Relaxed surfaces of BaMg5Ga3 (Cmcm)

Miller indices refer to the conventional cell with roughly a = 4.5 Å, b = 14.4 Å, c = 13.8 Å. A slab's termination, or an adsorbate's site, needn't be the most stable one. Unless it was free, the lattice is the bulk crystal's, which may come from another functional.

A (001) slab (4 Ba, 12 Ga and 20 Mg atoms), relaxed in RPBE with the first 20 atoms held:
36
Lattice="7.6805 0 0 -2.6615 8.6419 0 0 0 29.8064" pbc="T T F"
Mg 0 0 11.402
Mg -1.331 4.321 11.402
Ga 0.941 2.655 12.142
Ga -0.389 6.976 12.142
Mg 3.607 3.476 12.245
Mg 2.276 7.797 12.245
Mg 6.188 1.906 13.423
Mg 4.857 6.227 13.423
Ba 2.278 0.702 14.903
Ga 4.63 3.791 14.903
Ba 0.947 5.023 14.903
Ga 3.299 8.112 14.903
Mg 6.188 1.906 16.383
Mg 4.857 6.227 16.383
Mg 3.607 3.476 17.561
Mg 2.276 7.797 17.561
Ga 0.941 2.655 17.664
Ga -0.389 6.976 17.664
Mg 0 0 18.405
Mg -1.331 4.321 18.405
Ba 3.96 3.675 8.325
Ga -0.184 4.57 8.304
Mg 0.266 2.082 9.221
Mg -1.304 6.863 9.289
Ga 5.443 1.641 10.599
Mg 1.39 5.23 10.592
Mg 2.769 0.795 10.65
Ga 4.036 6.039 10.67
Ga 5.366 1.718 19.136
Mg 2.721 0.909 19.214
Mg 1.438 5.116 19.156
Ga 4.112 5.962 19.208
Mg 0.027 2.542 20.518
Mg -1.065 6.403 20.586
Ga 1.147 0.249 21.502
Ba 2.629 7.996 21.482

A (001) slab with O added as an adsorbate (4 Ba, 12 Ga, 20 Mg and 1 O atoms), relaxed in RPBE with the first 20 atoms held:
37
Lattice="7.6805 0 0 -2.6615 8.6419 0 0 0 29.8064" pbc="T T F"
Ba 3.96 3.675 7.075
Ga -0.184 4.57 7.054
Mg 0.266 2.082 7.971
Mg -1.304 6.863 8.039
Ga 5.443 1.641 9.349
Mg 1.39 5.23 9.342
Mg 2.769 0.795 9.4
Ga 4.036 6.039 9.42
Mg 0 0 10.152
Mg -1.331 4.321 10.152
Ga 0.941 2.655 10.892
Ga -0.389 6.976 10.892
Mg 3.607 3.476 10.995
Mg 2.276 7.797 10.995
Mg 6.188 1.906 12.173
Mg 4.857 6.227 12.173
Ba 2.278 0.702 13.653
Ga 4.63 3.791 13.653
Ba 0.947 5.023 13.653
Ga 3.299 8.112 13.653
Mg 6.203 1.908 15.126
Mg 4.861 6.247 15.177
Ga 0.966 2.648 16.258
Mg 3.618 3.498 16.274
Mg 2.266 7.797 16.34
Ga -0.422 7.033 16.593
Mg -1.306 4.269 17.249
Mg 7.654 0.011 17.261
Ga 5.341 1.688 17.831
Mg 2.701 1.003 17.896
Mg 1.382 5.051 17.918
Ga 4.045 5.949 17.944
O -0.166 4.458 19.1
Mg 0.008 2.47 19.251
Mg -1.204 6.099 19.53
Ga 1.274 0.079 20.179
Ba 2.566 8.02 20.175

A (001) slab with O added as an adsorbate (4 Ba, 12 Ga, 20 Mg and 1 O atoms), relaxed in RPBE with the first 20 atoms held:
37
Lattice="7.6805 0 0 -2.6615 8.6419 0 0 0 29.8064" pbc="T T F"
Ba 3.96 3.675 7.075
Ga -0.184 4.57 7.054
Mg 0.266 2.082 7.971
Mg -1.304 6.863 8.039
Ga 5.443 1.641 9.349
Mg 1.39 5.23 9.342
Mg 2.769 0.795 9.4
Ga 4.036 6.039 9.42
Mg 0 0 10.152
Mg -1.331 4.321 10.152
Ga 0.941 2.655 10.892
Ga -0.389 6.976 10.892
Mg 3.607 3.476 10.995
Mg 2.276 7.797 10.995
Mg 6.188 1.906 12.173
Mg 4.857 6.227 12.173
Ba 2.278 0.702 13.653
Ga 4.63 3.791 13.653
Ba 0.947 5.023 13.653
Ga 3.299 8.112 13.653
Mg 6.137 1.921 15.111
Mg 4.87 6.187 15.129
Mg 3.625 3.47 16.249
Mg 2.127 7.672 16.31
Ga 0.983 2.673 16.378
Mg 7.558 0.029 16.903
Ga -0.565 6.858 16.899
Mg -1.261 4.135 17.134
Ga 5.197 1.593 17.839
Mg 2.577 0.901 17.9
Ga 4.462 6.012 18.028
Mg 1.703 4.824 18.217
Mg -0.116 2.069 19.171
Ga -1.848 7.982 19.584
Mg -0.694 5.538 19.835
O 1.241 5.532 19.982
Ba 2.29 7.633 20.285

A (001) slab (4 Ba, 12 Ga and 20 Mg atoms), relaxed in RPBE with the first 20 atoms held:
36
Lattice="7.6805 0 0 -2.6615 8.6419 0 0 0 29.8064" pbc="T T F"
Ba 3.96 3.675 7.075
Ga -0.184 4.57 7.054
Mg 0.266 2.082 7.971
Mg -1.304 6.863 8.039
Ga 5.443 1.641 9.349
Mg 1.39 5.23 9.342
Mg 2.769 0.795 9.4
Ga 4.036 6.039 9.42
Mg 0 0 10.152
Mg -1.331 4.321 10.152
Ga 0.941 2.655 10.892
Ga -0.389 6.976 10.892
Mg 3.607 3.476 10.995
Mg 2.276 7.797 10.995
Mg 6.188 1.906 12.173
Mg 4.857 6.227 12.173
Ba 2.278 0.702 13.653
Ga 4.63 3.791 13.653
Ba 0.947 5.023 13.653
Ga 3.299 8.112 13.653
Mg 6.153 1.881 15.112
Mg 4.861 6.265 15.182
Mg 3.61 3.478 16.221
Ga 0.943 2.666 16.308
Mg 2.167 7.757 16.317
Mg -1.279 4.232 16.991
Mg 7.57 0.067 17.115
Ga -0.485 6.943 17.074
Mg 2.609 1.052 17.895
Ga 5.256 1.737 17.904
Mg 1.557 4.941 17.96
Ga 4.34 6.013 18.074
Mg -0.014 2.305 19.245
Ga -1.599 8.026 19.714
Mg -0.923 5.374 19.832
Ba 2.315 7.878 20.081
